Relaxed structures from a DFT study of the bcc Mo(110) / MnP-type NiSi(010) junction

They can include metastable forms and reference structures, such as a clean host or a free molecule. Learned potentials proposed many of the starting structures, and made any amorphous part.

The stack (60 Mo, 42 Ni and 42 Si atoms), relaxed in r2SCAN under constraints:
144
Lattice="5.5137 0 0 0 15.3842 0 0 0 35" pbc="T T F"
Mo 0.919 1.282 6.5
Mo 3.676 1.282 6.5
Mo 0 3.846 6.5
Mo 2.757 3.846 6.5
Mo 1.838 6.41 6.5
Mo 4.595 6.41 6.5
Mo 0.919 8.974 6.5
Mo 3.676 8.974 6.5
Mo 0 11.538 6.5
Mo 2.757 11.538 6.5
Mo 1.838 14.102 6.5
Mo 4.595 14.102 6.5
Mo 0 0 8.72
Mo 2.757 0 8.72
Mo 1.838 2.564 8.72
Mo 4.595 2.564 8.72
Mo 0.919 5.128 8.72
Mo 3.676 5.128 8.72
Mo 0 7.692 8.72
Mo 2.757 7.692 8.72
Mo 1.838 10.256 8.72
Mo 4.595 10.256 8.72
Mo 0.919 12.82 8.72
Mo 3.676 12.82 8.72
Mo 0.91 1.288 10.935
Mo 3.668 1.287 10.94
Mo 2.756 3.849 10.941
Mo 5.505 3.852 10.946
Mo 1.841 6.409 10.949
Mo 2.762 11.53 10.94
Mo 1.834 14.106 10.935
Mo 4.589 14.099 10.941
Mo 4.599 6.415 10.955
Mo 0.925 8.969 10.955
Mo 3.679 8.969 10.953
Mo 0.008 11.53 10.95
Mo 2.729 0.013 13.145
Mo 5.491 0.006 13.146
Mo 1.812 2.566 13.142
Mo 0.919 12.821 13.15
Mo 3.673 12.835 13.139
Mo 4.588 2.561 13.157
Mo 0.92 5.121 13.174
Mo 3.669 5.125 13.162
Mo 0.011 7.688 13.176
Mo 2.766 7.686 13.206
Mo 1.865 10.244 13.178
Mo 4.607 10.251 13.177
Mo 3.592 1.189 15.343
Mo 2.753 3.811 15.258
Mo 4.58 6.373 15.313
Mo 2.831 11.59 15.269
Mo 4.589 14.088 15.349
Mo 0.849 1.342 15.378
Mo 5.471 3.837 15.421
Mo 0.909 8.969 15.355
Mo 0.054 11.578 15.352
Mo 1.782 14.181 15.358
Mo 1.858 6.417 15.473
Mo 3.7 8.958 15.488
Ni 1.898 10.482 17.253
Si 0.016 0.064 17.38
Si 1.99 2.706 17.372
Si 0.225 5.473 17.443
Si 5.133 10.105 17.447
Si 1.812 12.838 17.427
Ni 4.259 2.021 17.535
Ni 3.53 4.582 17.516
Si 2.047 8.104 17.524
Ni 4.1 7.142 17.647
Ni 4.032 12.067 17.6
Ni 3.369 14.613 17.565
Si 2.896 0.911 19.058
Ni 0.739 1.773 19.091
Si 4.767 3.547 19.133
Ni 1.422 4.365 19.115
Si 4.697 13.684 19.116
Ni 1.337 14.555 19.106
Si 2.884 6.09 19.177
Ni 0.711 6.912 19.204
Ni 0.626 11.938 19.152
Si 4.617 8.591 19.276
Ni 1.259 9.39 19.333
Si 2.842 11.031 19.258
Si 0.121 0.156 20.778
Ni 4.138 1.857 20.775
Si 1.951 2.721 20.788
Ni 3.467 4.42 20.827
Si 0.146 5.284 20.828
Ni 4.088 12.119 20.849
Si 1.893 12.97 20.791
Ni 3.432 14.672 20.783
Ni 4.117 6.958 20.92
Si 1.929 7.831 20.895
Ni 3.409 9.538 20.948
Si 0.063 10.424 20.925
Si 2.887 0.891 22.478
Ni 0.695 1.756 22.482
Si 4.693 3.439 22.502
Ni 1.368 4.303 22.51
Si 2.853 5.994 22.538
Ni 0.676 6.864 22.545
Si 2.837 11.181 22.535
Ni 0.659 12.045 22.526
Si 4.67 13.74 22.493
Ni 1.355 14.592 22.486
Si 4.714 8.573 22.558
Ni 1.365 9.456 22.557
Si 0.109 0.156 24.192
Ni 4.118 1.846 24.192
Si 1.929 2.72 24.192
Ni 3.434 4.41 24.192
Si 0.109 5.284 24.192
Ni 4.118 6.974 24.192
Si 1.929 7.848 24.192
Ni 3.434 9.538 24.192
Si 0.109 10.412 24.192
Ni 4.118 12.102 24.192
Si 1.929 12.976 24.192
Ni 3.434 14.666 24.192
Si 2.866 0.891 25.871
Ni 0.677 1.765 25.871
Si 4.686 3.455 25.871
Ni 1.361 4.329 25.871
Si 2.866 6.019 25.871
Ni 0.677 6.893 25.871
Si 4.686 8.583 25.871
Ni 1.361 9.457 25.871
Si 2.866 11.147 25.871
Ni 0.677 12.021 25.871
Si 4.686 13.711 25.871
Ni 1.361 14.585 25.871
Si 0.109 0.156 27.55
Ni 4.118 1.846 27.55
Si 1.929 2.72 27.55
Ni 3.434 4.41 27.55
Si 0.109 5.284 27.55
Ni 4.118 6.974 27.55
Si 1.929 7.848 27.55
Ni 3.434 9.538 27.55
Si 0.109 10.412 27.55
Ni 4.118 12.102 27.55
Si 1.929 12.976 27.55
Ni 3.434 14.666 27.55

The stack (60 Mo, 43 Ni and 43 Si atoms), relaxed in r2SCAN under constraints:
146
Lattice="5.5137 0 0 0 15.3842 0 0 0 35" pbc="T T F"
Mo 0.919 1.282 6.5
Mo 3.676 1.282 6.5
Mo 0 3.846 6.5
Mo 2.757 3.846 6.5
Mo 1.838 6.41 6.5
Mo 4.595 6.41 6.5
Mo 0.919 8.974 6.5
Mo 3.676 8.974 6.5
Mo 0 11.538 6.5
Mo 2.757 11.538 6.5
Mo 1.838 14.102 6.5
Mo 4.595 14.102 6.5
Mo 0 0 8.72
Mo 2.757 0 8.72
Mo 1.838 2.564 8.72
Mo 4.595 2.564 8.72
Mo 0.919 5.128 8.72
Mo 3.676 5.128 8.72
Mo 0 7.692 8.72
Mo 2.757 7.692 8.72
Mo 1.838 10.256 8.72
Mo 4.595 10.256 8.72
Mo 0.919 12.82 8.72
Mo 3.676 12.82 8.72
Mo 0.917 1.278 10.93
Mo 3.67 1.282 10.935
Mo 0.023 3.844 10.929
Mo 2.773 3.843 10.94
Mo 5.498 11.538 10.949
Mo 1.821 14.098 10.939
Mo 4.574 14.1 10.941
Mo 1.857 6.414 10.953
Mo 4.607 6.415 10.951
Mo 0.923 8.974 10.956
Mo 3.679 8.977 10.958
Mo 2.744 11.539 10.955
Mo 4.622 2.53 13.144
Mo 1.855 2.568 13.146
Mo 0.967 5.133 13.148
Mo 3.764 5.123 13.136
Mo 5.47 15.374 13.145
Mo 0.042 7.702 13.193
Mo 2.783 7.702 13.194
Mo 1.808 10.268 13.184
Mo 4.585 10.255 13.182
Mo 0.869 12.82 13.169
Mo 3.62 12.806 13.162
Mo 2.7 15.378 13.169
Mo 2.878 3.827 15.269
Mo 2.006 6.368 15.344
Mo 4.453 14.068 15.304
Mo 3.609 1.231 15.374
Mo 0.852 1.264 15.354
Mo 0.102 3.795 15.389
Mo 4.687 6.457 15.368
Mo 3.657 9.067 15.36
Mo 5.474 11.52 15.425
Mo 2.697 11.589 15.389
Mo 1.697 14.105 15.394
Mo 0.931 8.983 15.468
Ni 5.158 15.345 17.338
Si 4.662 2.385 17.416
Ni 2.216 2.539 17.36
Si 1.889 0.313 17.542
Si 2.118 4.806 17.499
Si 5.228 5.116 17.463
Ni 1.119 7.021 17.516
Si 4.885 8.36 17.47
Si 1.346 10.666 17.499
Si 5.252 12.987 17.522
Ni 3.597 11.36 17.74
Ni 3.08 13.863 17.731
Ni 2.738 8.905 17.817
Ni 3.536 6.481 17.911
Ni 0.597 3.846 19.176
Ni 0.892 14.138 19.249
Ni 0.166 1.351 19.33
Ni 0.703 9.032 19.323
Ni 0.146 11.553 19.328
Si 2.334 12.378 19.324
Si 4.07 9.869 19.415
Si 4.172 15.036 19.391
Si 2.286 2.218 19.532
Si 3.957 4.84 19.535
Si 2.215 7.34 19.54
Ni 0.006 6.464 19.609
Si 1.349 0.325 21.022
Si 5.063 2.879 21.001
Si 1.342 10.633 21.034
Si 5.11 13.184 20.973
Ni 2.896 14.027 21.021
Ni 3.548 1.193 21.087
Ni 2.843 3.769 21.14
Si 1.322 5.416 21.06
Si 5.009 8.118 21.084
Ni 2.82 8.952 21.11
Ni 3.558 11.498 21.068
Ni 3.505 6.391 21.185
Ni 0.092 1.298 22.735
Ni 0.778 3.861 22.739
Ni 0.084 6.449 22.741
Ni 0.112 11.597 22.724
Si 2.297 12.454 22.73
Ni 0.785 14.135 22.721
Si 4.109 14.978 22.732
Si 2.263 2.148 22.755
Si 4.135 4.729 22.771
Si 2.235 7.332 22.786
Ni 0.767 9.038 22.755
Si 4.108 9.909 22.76
Si 1.346 0.357 24.417
Ni 3.534 1.231 24.417
Si 5.039 2.921 24.417
Ni 2.851 3.795 24.417
Si 1.346 5.485 24.417
Ni 3.534 6.359 24.417
Si 5.039 8.049 24.417
Ni 2.851 8.923 24.417
Si 1.346 10.613 24.417
Ni 3.534 11.487 24.417
Si 5.039 13.177 24.417
Ni 2.851 14.051 24.417
Ni 0.094 1.312 26.096
Si 2.282 2.186 26.096
Ni 0.777 3.876 26.096
Si 4.103 4.75 26.096
Ni 0.094 6.44 26.096
Si 2.282 7.314 26.096
Ni 0.777 9.004 26.096
Si 4.103 9.878 26.096
Ni 0.094 11.568 26.096
Si 2.282 12.442 26.096
Ni 0.777 14.132 26.096
Si 4.103 15.006 26.096
Si 1.346 0.357 27.775
Ni 3.534 1.231 27.775
Si 5.039 2.921 27.775
Ni 2.851 3.795 27.775
Si 1.346 5.485 27.775
Ni 3.534 6.359 27.775
Si 5.039 8.049 27.775
Ni 2.851 8.923 27.775
Si 1.346 10.613 27.775
Ni 3.534 11.487 27.775
Si 5.039 13.177 27.775
Ni 2.851 14.051 27.775

The stack (60 Mo, 43 Ni and 43 Si atoms), relaxed in r2SCAN under constraints:
146
Lattice="5.5137 0 0 0 15.3842 0 0 0 35" pbc="T T F"
Mo 0.919 1.282 6.5
Mo 3.676 1.282 6.5
Mo 0 3.846 6.5
Mo 2.757 3.846 6.5
Mo 1.838 6.41 6.5
Mo 4.595 6.41 6.5
Mo 0.919 8.974 6.5
Mo 3.676 8.974 6.5
Mo 0 11.538 6.5
Mo 2.757 11.538 6.5
Mo 1.838 14.102 6.5
Mo 4.595 14.102 6.5
Mo 0 0 8.72
Mo 2.757 0 8.72
Mo 1.838 2.564 8.72
Mo 4.595 2.564 8.72
Mo 0.919 5.128 8.72
Mo 3.676 5.128 8.72
Mo 0 7.692 8.72
Mo 2.757 7.692 8.72
Mo 1.838 10.256 8.72
Mo 4.595 10.256 8.72
Mo 0.919 12.82 8.72
Mo 3.676 12.82 8.72
Mo 0.903 1.273 10.949
Mo 3.665 1.27 10.942
Mo 2.75 3.844 10.92
Mo 5.508 3.841 10.931
Mo 1.841 6.413 10.934
Mo 4.602 6.414 10.93
Mo 0.931 8.977 10.947
Mo 3.69 8.975 10.949
Mo 0.002 11.536 10.96
Mo 2.762 11.54 10.951
Mo 1.826 14.101 10.963
Mo 4.585 14.099 10.962
Mo 1.827 2.544 13.127
Mo 4.524 2.556 13.126
Mo 0.945 5.134 13.103
Mo 3.69 5.156 13.144
Mo 2.705 -0.001 13.211
Mo 0.047 7.695 13.185
Mo 2.813 7.707 13.152
Mo 1.865 10.253 13.182
Mo 4.631 10.273 13.173
Mo 0.927 12.81 13.189
Mo 3.665 12.818 13.191
Mo 5.458 15.374 13.198
Mo 0.027 3.853 15.173
Mo 0.762 1.295 15.321
Mo 1.866 6.415 15.308
Mo 3.78 8.983 15.315
Mo 2.719 3.876 15.385
Mo 4.653 6.407 15.435
Mo 1.015 8.96 15.408
Mo 0.013 11.489 15.395
Mo 2.759 11.544 15.428
Mo 4.559 14.031 15.363
Mo 3.55 1.296 15.47
Mo 1.787 14.081 15.457
Si 4.426 3.298 17.246
Ni 2.987 7.741 17.345
Si 1.526 2.722 17.367
Ni 0.8 4.974 17.394
Si 3.18 5.412 17.406
Ni 1.478 0.492 17.505
Si 0.752 7.278 17.518
Si 2.914 10.062 17.523
Si 1.342 12.367 17.499
Si 3.313 14.738 17.489
Ni 5.092 9.133 17.747
Ni 4.584 11.65 17.741
Ni 5.412 14.076 17.821
Ni 4.623 1.174 17.92
Ni 1.741 8.895 19.26
Si 0.298 10.641 19.337
Ni 2.491 11.475 19.339
Ni 1.927 13.989 19.315
Ni 1.829 3.753 19.446
Ni 2.435 6.313 19.36
Si 3.967 8.004 19.4
Si 4.069 13.152 19.412
Si 0.385 0.281 19.525
Ni 2.551 1.174 19.548
Si 3.983 2.877 19.522
Si 0.307 5.438 19.535
Si 3.056 4.776 21.046
Si 1.247 7.33 21.041
Ni 5.229 9.011 21.035
Si 3.017 9.849 20.986
Si 1.272 12.409 21.035
Ni 4.598 1.271 21.117
Si 1.252 2.196 21.072
Ni 5.243 3.864 21.132
Ni 4.555 6.461 21.075
Ni 4.572 11.534 21.071
Ni 5.292 14.08 21.116
Si 3.097 14.933 21.07
Ni 2.507 1.202 22.746
Si 0.323 5.496 22.747
Si 4.004 8.052 22.737
Ni 1.816 8.903 22.729
Si 0.309 10.586 22.737
Ni 2.493 11.441 22.728
Si 0.339 0.327 22.766
Si 3.983 2.905 22.766
Ni 1.812 3.783 22.751
Ni 2.505 6.353 22.751
Si 4 13.132 22.758
Ni 1.83 14.006 22.754
Ni 4.576 1.293 24.419
Si 1.251 2.167 24.419
Ni 5.259 3.857 24.419
Si 3.071 4.731 24.419
Ni 4.576 6.421 24.419
Si 1.251 7.295 24.419
Ni 5.259 8.985 24.419
Si 3.071 9.859 24.419
Ni 4.576 11.549 24.419
Si 1.251 12.423 24.419
Ni 5.259 14.113 24.419
Si 3.071 14.987 24.419
Si 0.314 0.338 26.098
Ni 2.502 1.211 26.098
Si 4.008 2.902 26.098
Ni 1.819 3.775 26.098
Si 0.314 5.466 26.098
Ni 2.502 6.34 26.098
Si 4.008 8.03 26.098
Ni 1.819 8.904 26.098
Si 0.314 10.594 26.098
Ni 2.502 11.468 26.098
Si 4.008 13.158 26.098
Ni 1.819 14.032 26.098
Ni 4.576 1.293 27.777
Si 1.251 2.167 27.777
Ni 5.259 3.857 27.777
Si 3.071 4.731 27.777
Ni 4.576 6.421 27.777
Si 1.251 7.295 27.777
Ni 5.259 8.985 27.777
Si 3.071 9.859 27.777
Ni 4.576 11.549 27.777
Si 1.251 12.423 27.777
Ni 5.259 14.113 27.777
Si 3.071 14.987 27.777

The stack (60 Mo, 44 Ni and 44 Si atoms), relaxed in r2SCAN under constraints:
148
Lattice="5.5137 0 0 0 15.3842 0 0 0 35" pbc="T T F"
Mo 0.919 1.282 6.5
Mo 3.676 1.282 6.5
Mo 0 3.846 6.5
Mo 2.757 3.846 6.5
Mo 1.838 6.41 6.5
Mo 4.595 6.41 6.5
Mo 0.919 8.974 6.5
Mo 3.676 8.974 6.5
Mo 0 11.538 6.5
Mo 2.757 11.538 6.5
Mo 1.838 14.102 6.5
Mo 4.595 14.102 6.5
Mo 0 0 8.72
Mo 2.757 0 8.72
Mo 1.838 2.564 8.72
Mo 4.595 2.564 8.72
Mo 0.919 5.128 8.72
Mo 3.676 5.128 8.72
Mo 0 7.692 8.72
Mo 2.757 7.692 8.72
Mo 1.838 10.256 8.72
Mo 4.595 10.256 8.72
Mo 0.919 12.82 8.72
Mo 3.676 12.82 8.72
Mo 0.913 1.281 10.927
Mo 3.676 1.282 10.931
Mo 2.75 3.859 10.925
Mo 5.508 3.859 10.937
Mo 1.835 6.425 10.946
Mo 4.596 6.421 10.95
Mo 1.837 14.088 10.937
Mo 4.594 14.09 10.941
Mo 0.923 8.978 10.96
Mo 3.689 8.97 10.962
Mo 2.762 11.521 10.95
Mo 5.513 11.528 10.964
Mo 1.829 2.584 13.129
Mo 4.556 2.582 13.108
Mo 0.915 5.135 13.145
Mo 0.013 15.363 13.127
Mo 2.733 15.372 13.146
Mo 3.655 5.167 13.177
Mo 0.027 7.695 13.218
Mo 2.79 7.712 13.183
Mo 1.847 10.231 13.193
Mo 4.622 10.268 13.203
Mo 0.945 12.8 13.185
Mo 3.656 12.816 13.167
Mo 0.862 1.276 15.248
Mo 5.45 3.871 15.244
Mo 3.716 1.296 15.26
Mo 1.853 6.43 15.331
Mo 4.581 14.119 15.254
Mo 2.703 3.829 15.431
Mo 3.806 8.977 15.401
Mo 2.725 11.469 15.434
Mo 5.506 11.57 15.384
Mo 4.63 6.415 15.471
Mo 0.983 8.954 15.482
Mo 1.779 14.117 15.48
Si 3.44 12.945 17.203
Si 0.641 2.691 17.364
Ni 0.856 5.026 17.399
Si 3.117 5.462 17.389
Ni 2.95 7.679 17.425
Si 3.42 15.211 17.36
Si 2.865 2.198 17.496
Ni 1.326 0.419 17.562
Si 0.745 7.229 17.581
Si 2.791 9.914 17.597
Si 1.215 12.074 17.605
Ni 4.34 3.791 17.901
Ni 4.608 11.281 17.889
Ni 5.376 13.885 17.883
Ni 5.02 8.929 17.953
Ni 4.725 1.249 18.323
Ni 2.102 13.809 19.075
Ni 2.043 3.632 19.244
Ni 2.267 6.154 19.422
Ni 1.707 8.687 19.415
Si 0.128 5.044 19.543
Si 3.903 7.75 19.533
Ni 2.494 11.287 19.476
Si 0.312 10.425 19.554
Si 4.158 12.918 19.614
Ni 2.573 0.99 19.663
Si 0.47 15.357 19.685
Si 4.03 2.756 19.845
Si 1.283 2.099 21.138
Si 3 9.639 21.122
Si 3.058 14.712 21.13
Ni 4.628 1.046 21.22
Si 2.937 4.608 21.156
Ni 4.533 6.228 21.17
Si 1.197 7.105 21.162
Ni 5.198 8.788 21.16
Ni 4.556 11.334 21.241
Si 1.28 12.25 21.159
Ni 5.256 13.889 21.336
Ni 5.234 3.694 21.434
Ni 2.483 0.987 22.848
Si 0.329 0.15 22.906
Si 3.923 2.684 22.937
Ni 1.789 3.588 22.915
Si 0.308 5.333 22.905
Ni 2.475 6.155 22.88
Si 3.987 7.838 22.865
Ni 1.795 8.693 22.86
Si 0.296 10.374 22.881
Ni 2.47 11.236 22.872
Si 3.945 12.938 22.93
Ni 1.809 13.812 22.865
Ni 4.551 1.095 24.556
Si 1.225 1.969 24.556
Ni 5.234 3.659 24.556
Si 3.046 4.533 24.556
Ni 4.551 6.223 24.556
Si 1.225 7.097 24.556
Ni 5.234 8.787 24.556
Si 3.046 9.661 24.556
Ni 4.551 11.351 24.556
Si 1.225 12.225 24.556
Ni 5.234 13.915 24.556
Si 3.046 14.789 24.556
Si 0.289 0.14 26.235
Ni 2.477 1.014 26.235
Si 3.982 2.704 26.235
Ni 1.794 3.578 26.235
Si 0.289 5.268 26.235
Ni 2.477 6.142 26.235
Si 3.982 7.832 26.235
Ni 1.794 8.706 26.235
Si 0.289 10.396 26.235
Ni 2.477 11.27 26.235
Si 3.982 12.96 26.235
Ni 1.794 13.834 26.235
Ni 4.551 1.095 27.914
Si 1.225 1.969 27.914
Ni 5.234 3.659 27.914
Si 3.046 4.533 27.914
Ni 4.551 6.223 27.914
Si 1.225 7.097 27.914
Ni 5.234 8.787 27.914
Si 3.046 9.661 27.914
Ni 4.551 11.351 27.914
Si 1.225 12.225 27.914
Ni 5.234 13.915 27.914
Si 3.046 14.789 27.914

One of the parted halves (60 Mo atoms), relaxed in r2SCAN with the first 24 atoms held:
60
Lattice="5.5137 0 0 0 15.3842 0 0 0 35" pbc="T T F"
Mo 0.919 1.282 6.5
Mo 3.676 1.282 6.5
Mo 0 3.846 6.5
Mo 2.757 3.846 6.5
Mo 1.838 6.41 6.5
Mo 4.595 6.41 6.5
Mo 0.919 8.974 6.5
Mo 3.676 8.974 6.5
Mo 0 11.538 6.5
Mo 2.757 11.538 6.5
Mo 1.838 14.102 6.5
Mo 4.595 14.102 6.5
Mo 0 0 8.72
Mo 2.757 0 8.72
Mo 1.838 2.564 8.72
Mo 4.595 2.564 8.72
Mo 0.919 5.128 8.72
Mo 3.676 5.128 8.72
Mo 0 7.692 8.72
Mo 2.757 7.692 8.72
Mo 1.838 10.256 8.72
Mo 4.595 10.256 8.72
Mo 0.919 12.82 8.72
Mo 3.676 12.82 8.72
Mo 0.919 1.282 10.943
Mo 3.675 1.282 10.943
Mo 0 3.846 10.943
Mo 2.757 3.846 10.943
Mo 1.838 6.41 10.942
Mo 4.595 6.41 10.942
Mo 0.919 8.974 10.942
Mo 3.675 8.974 10.942
Mo 0 11.538 10.943
Mo 2.757 11.538 10.943
Mo 1.837 14.102 10.943
Mo 4.595 14.102 10.943
Mo 0 0 13.178
Mo 2.757 0 13.178
Mo 1.838 2.564 13.178
Mo 4.595 2.564 13.178
Mo 0.919 5.128 13.178
Mo 3.676 5.128 13.178
Mo 0 7.692 13.178
Mo 2.757 7.692 13.178
Mo 1.838 10.256 13.178
Mo 4.595 10.256 13.178
Mo 0.919 12.82 13.178
Mo 3.676 12.82 13.178
Mo 0.919 1.282 15.285
Mo 3.675 1.282 15.285
Mo 0 3.846 15.284
Mo 2.756 3.846 15.285
Mo 1.838 6.41 15.284
Mo 4.595 6.41 15.285
Mo 0.919 8.974 15.284
Mo 3.675 8.974 15.284
Mo 2.757 11.538 15.285
Mo 5.513 11.537 15.284
Mo 1.838 14.102 15.285
Mo 4.595 14.102 15.285

One of the parted halves (42 Ni and 42 Si atoms), relaxed in r2SCAN with the first 36 atoms held:
84
Lattice="5.5137 0 0 0 15.3842 0 0 0 35" pbc="T T F"
Si 0.109 0.156 24.192
Ni 4.118 1.846 24.192
Si 1.929 2.72 24.192
Ni 3.434 4.41 24.192
Si 0.109 5.284 24.192
Ni 4.118 6.974 24.192
Si 1.929 7.848 24.192
Ni 3.434 9.538 24.192
Si 0.109 10.412 24.192
Ni 4.118 12.102 24.192
Si 1.929 12.976 24.192
Ni 3.434 14.666 24.192
Si 2.866 0.891 25.871
Ni 0.677 1.765 25.871
Si 4.686 3.455 25.871
Ni 1.361 4.329 25.871
Si 2.866 6.019 25.871
Ni 0.677 6.893 25.871
Si 4.686 8.583 25.871
Ni 1.361 9.457 25.871
Si 2.866 11.147 25.871
Ni 0.677 12.021 25.871
Si 4.686 13.711 25.871
Ni 1.361 14.585 25.871
Si 0.109 0.156 27.55
Ni 4.118 1.846 27.55
Si 1.929 2.72 27.55
Ni 3.434 4.41 27.55
Si 0.109 5.284 27.55
Ni 4.118 6.974 27.55
Si 1.929 7.848 27.55
Ni 3.434 9.538 27.55
Si 0.109 10.412 27.55
Ni 4.118 12.102 27.55
Si 1.929 12.976 27.55
Ni 3.434 14.666 27.55
Si 0.033 0.129 17.555
Ni 4.117 1.867 17.628
Si 2.003 2.692 17.555
Ni 3.433 4.431 17.63
Si 0.031 5.257 17.558
Ni 4.117 6.997 17.629
Si 2.002 7.823 17.556
Ni 3.433 9.56 17.628
Si 0.035 10.383 17.552
Ni 4.119 12.122 17.629
Si 2.006 12.947 17.557
Ni 3.434 14.688 17.629
Si 2.865 0.872 19.17
Ni 0.688 1.764 19.182
Si 4.686 3.435 19.169
Ni 1.349 4.327 19.18
Si 2.864 6.001 19.169
Ni 0.687 6.893 19.181
Si 4.686 8.566 19.17
Ni 1.349 9.456 19.183
Si 2.866 11.127 19.171
Ni 0.689 12.019 19.181
Si 4.687 13.691 19.169
Ni 1.349 14.584 19.18
Si 0.099 0.149 20.837
Si 1.939 2.715 20.837
Si 0.099 5.278 20.837
Si 1.939 7.842 20.837
Si 0.098 10.406 20.839
Si 1.939 12.97 20.837
Ni 4.119 1.845 20.871
Ni 3.434 4.408 20.87
Ni 4.118 6.973 20.869
Ni 3.433 9.537 20.871
Ni 4.119 12.102 20.871
Ni 3.433 14.664 20.87
Si 2.856 0.89 22.528
Ni 0.68 1.755 22.516
Si 4.697 3.455 22.528
Ni 1.359 4.319 22.516
Si 2.856 6.018 22.527
Ni 0.679 6.883 22.516
Si 4.697 8.583 22.528
Ni 1.359 9.447 22.517
Si 2.855 11.146 22.528
Ni 0.68 12.011 22.517
Si 4.696 13.711 22.528
Ni 1.359 14.575 22.516
